Relaxed structures: In2Se3-oct on HgI2

In the stack, the two sheets are strained by up to about 3% to share a cell.

The stack (Hg12I24In32Se48), relaxed in r2SCAN+rVV10:
116
Lattice="13.878 0 0 6.2544 16.3528 0 0 0 27.8987" pbc="T T F"
I 4.887 0.682 7.001
I 0.781 2.043 7.001
I 10.553 3.405 6.999
I 6.449 4.769 6.998
I 2.345 6.133 6.997
I 12.118 7.495 6.996
I 8.014 8.857 6.996
I 3.91 10.221 6.997
I 13.684 11.585 6.998
I 9.579 12.948 6.999
I 5.473 14.309 7
I 15.246 15.672 7.001
Hg 0 0 8.793
Hg 9.774 1.363 8.792
Hg 5.671 2.728 8.79
Hg 1.566 4.091 8.787
Hg 11.339 5.452 8.788
Hg 7.233 6.813 8.791
Hg 3.127 8.177 8.791
Hg 12.9 9.539 8.787
Hg 8.793 10.9 8.785
Hg 18.566 12.262 8.788
Hg 14.462 13.626 8.792
Hg 10.358 14.99 8.794
I 11.829 0.679 10.611
I 7.722 2.047 10.607
I 3.612 3.416 10.596
I 13.377 4.776 10.589
I 9.272 6.133 10.597
I 5.178 7.495 10.605
I 14.964 8.86 10.597
I 10.86 10.217 10.583
I 6.746 11.574 10.587
I 16.515 12.94 10.604
I 12.411 14.309 10.612
I 8.309 15.671 10.612
Se 7.081 4.25 14.149
Se 17.237 10.378 14.148
Se 13.682 12.42 14.149
Se 0.313 0.161 14.153
Se 7.255 0.156 14.157
Se 3.702 2.194 14.168
Se 10.636 2.208 14.152
Se 14.032 4.24 14.176
Se 3.523 6.291 14.152
Se 10.477 6.291 14.165
Se 6.918 8.336 14.152
Se 13.842 8.333 14.166
Se 10.288 10.382 14.18
Se 6.74 12.432 14.175
Se 10.126 14.466 14.151
Se 17.066 14.473 14.16
In 4.93 0.182 15.466
In 11.866 0.186 15.465
In 1.375 2.224 15.471
In 8.312 2.228 15.464
In 4.757 4.274 15.464
In 11.694 4.272 15.469
In 8.14 6.316 15.465
In 15.084 6.317 15.47
In 4.585 8.361 15.462
In 11.525 8.36 15.474
In 7.967 10.403 15.473
In 14.911 10.406 15.463
In 11.355 12.454 15.467
In 18.289 12.45 15.467
In 7.801 14.497 15.468
In 14.738 14.492 15.465
Se 2.622 0.173 17.149
Se 9.561 0.173 17.149
Se 6.007 2.217 17.149
Se 12.945 2.216 17.149
Se 9.389 4.261 17.148
Se 5.835 6.305 17.148
Se 16.158 8.35 17.148
Se 5.663 10.392 17.149
Se 12.604 10.394 17.15
Se 15.986 12.437 17.148
Se 12.432 14.481 17.148
Se 2.452 4.261 17.151
Se 12.775 6.304 17.151
Se 9.218 8.348 17.15
Se 9.048 12.438 17.151
Se 19.371 14.481 17.151
In 2.634 0.148 19.664
In 9.574 0.149 19.663
In 6.019 2.192 19.664
In 12.957 2.192 19.664
In 2.464 4.236 19.664
In 9.402 4.237 19.663
In 5.847 6.28 19.664
In 12.787 6.279 19.664
In 9.232 8.324 19.664
In 16.17 8.325 19.663
In 5.676 10.368 19.664
In 12.615 10.369 19.664
In 9.06 12.414 19.663
In 15.999 12.413 19.664
In 12.444 14.456 19.664
In 19.383 14.457 19.664
Se 0.302 0.186 20.896
Se 7.241 0.185 20.895
Se 3.685 2.229 20.895
Se 10.623 2.23 20.896
Se 7.07 4.275 20.895
Se 14.009 4.273 20.896
Se 3.514 6.319 20.895
Se 10.453 6.318 20.896
Se 6.898 8.362 20.895
Se 13.838 8.362 20.895
Se 10.281 10.406 20.895
Se 17.22 10.406 20.895
Se 6.727 12.45 20.895
Se 13.667 12.451 20.895
Se 10.111 14.495 20.896
Se 17.049 14.494 20.896
